Relaxed crystal structures

AgTe2 (Pa-3), relaxed in r2SCAN:
{"group": "Pa-3", "cell": {"a": 7.016}, "sites": [["Ag", "4a", 0, 0, 0], ["Te", "8c", 0.3882, 0.3882, 0.3882]]}

RhTe2 (Pa-3), relaxed in r2SCAN:
{"group": "Pa-3", "cell": {"a": 6.499}, "sites": [["Rh", "4a", 0, 0, 0], ["Te", "8c", 0.3687, 0.3687, 0.3687]]}

CuTe2 (Pa-3), relaxed in r2SCAN:
{"group": "Pa-3", "cell": {"a": 6.638}, "sites": [["Cu", "4a", 0, 0, 0], ["Te", "8c", 0.3792, 0.3792, 0.3792]]}

IrTe2 (Pa-3), relaxed in r2SCAN:
{"group": "Pa-3", "cell": {"a": 6.502}, "sites": [["Ir", "4a", 0, 0, 0], ["Te", "8c", 0.3663, 0.3663, 0.3663]]}

AuSb2 (Pa-3), relaxed in r2SCAN:
{"group": "Pa-3", "cell": {"a": 6.734}, "sites": [["Au", "4a", 0, 0, 0], ["Sb", "8c", 0.3764, 0.3764, 0.3764]]}

RhSb2 (Pa-3), relaxed in r2SCAN:
{"group": "Pa-3", "cell": {"a": 6.435}, "sites": [["Rh", "4a", 0, 0, 0], ["Sb", "8c", 0.3722, 0.3722, 0.3722]]}

CuSb2 (Pa-3), relaxed in r2SCAN:
{"group": "Pa-3", "cell": {"a": 6.446}, "sites": [["Cu", "4a", 0, 0, 0], ["Sb", "8c", 0.3706, 0.3706, 0.3706]]}

RhBi2 (Pa-3), relaxed in r2SCAN:
{"group": "Pa-3", "cell": {"a": 6.667}, "sites": [["Rh", "4a", 0, 0, 0], ["Bi", "8c", 0.3679, 0.3679, 0.3679]]}

RuSn2 (Fm-3m), relaxed in r2SCAN:
{"group": "Fm-3m", "cell": {"a": 6.338}, "sites": [["Ru", "4a", 0, 0, 0], ["Sn", "8c", 0.25, 0.25, 0.25]]}

AuSn2 (Pa-3), relaxed in r2SCAN:
{"group": "Pa-3", "cell": {"a": 6.707}, "sites": [["Au", "4a", 0, 0, 0], ["Sn", "8c", 0.3746, 0.3746, 0.3746]]}
